Relaxed structures: GaAs/Al0.125Ga0.875As0.3125P0.6875 on GaAs(001)

Each layer is strained to the substrate's lattice, and an alloy is one quasirandom cell.

A superlattice of the two layers (Al3As33Ga45P15), relaxed in r2SCAN:
96
Lattice="7.9917 0 0 0 7.9917 0 0 0 33.0634" pbc="T T T"
Ga 0.012 0.047 0.733
Ga 3.986 0.009 0.702
Ga 0.001 3.952 0.75
Ga 3.996 3.988 0.721
As 2.007 0.012 2.14
As 5.987 0.012 2.12
As 2.005 3.986 2.144
As 5.987 3.985 2.141
Ga 1.998 5.995 3.538
Ga 5.993 5.999 3.53
Ga 2.007 1.998 3.558
Ga 5.985 1.994 3.551
As 3.998 5.996 4.948
As 7.99 5.996 4.946
As 3.997 1.997 4.969
As 7.99 1.996 4.953
Ga 3.997 4 6.364
Ga 7.99 3.997 6.359
Ga -0.001 7.99 6.362
Ga 3.996 7.988 6.367
As 1.997 3.998 7.771
As 5.994 3.997 7.771
As 1.997 7.99 7.772
As 5.995 7.99 7.772
Ga 1.997 1.997 9.18
Ga 5.994 1.998 9.178
Ga 1.997 5.995 9.182
Ga 5.994 5.994 9.18
As 3.997 1.996 10.589
As 7.99 1.997 10.588
As 3.997 5.995 10.59
As 7.99 5.995 10.587
Ga 4 0 12.001
Ga -0.001 3.997 11.993
Ga 3.996 3.996 11.995
Ga 7.988 7.99 11.998
As 1.996 3.997 13.399
As 5.995 3.997 13.401
As 1.995 7.99 13.4
As 5.997 7.99 13.42
Ga 1.991 1.996 14.803
Ga 6 2.007 14.819
Ga 1.999 5.994 14.808
Ga 5.993 5.984 14.824
As 0.009 2.006 16.229
As 3.986 2.01 16.206
As 0.009 5.982 16.23
As 3.987 5.981 16.23
Ga 3.992 0.012 17.6
Al 3.948 3.982 17.646
Ga 0.003 7.99 17.622
Ga 0.048 3.994 17.664
As 2.006 0.008 19.017
As 5.985 0.01 19.013
P 2.006 3.983 19.02
As 5.986 3.982 19.008
Ga 1.999 2.038 20.406
Ga 5.993 2 20.438
Ga 2.041 5.949 20.362
Ga 5.949 5.989 20.391
P 0.006 2.005 21.739
P 3.99 2.005 21.737
As 0.006 5.988 21.731
P 3.988 5.985 21.72
Ga 3.996 4.003 23.048
Ga 3.989 7.982 23.036
Ga 0.006 0.042 23.083
Ga 7.991 3.956 23.093
P 2.011 0 24.372
P 2.011 3.997 24.375
P 5.979 3.997 24.381
P 5.98 7.99 24.377
Ga 2.048 1.997 25.666
Al 5.943 2.002 25.676
Ga 2.001 5.996 25.691
Ga 5.992 5.989 25.702
As 0.007 2.006 27.019
P 3.989 2.006 27.019
P 0.009 5.987 27.018
P 3.989 5.99 27.02
Ga 3.992 0.005 28.312
Al 3.951 3.994 28.343
Ga 0.048 4.043 28.396
Ga 0.005 7.945 28.36
As 5.979 0 29.737
P 2.017 4 29.733
As 5.978 3.996 29.728
As 2.015 7.989 29.741
Ga 1.999 2.045 31.109
Ga 5.995 2.003 31.147
Ga 2.055 5.948 31.093
Ga 5.937 5.989 31.125
P 0.01 2.008 32.447
P 3.988 2.009 32.447
As 0.008 5.988 32.452
P 3.988 5.984 32.472
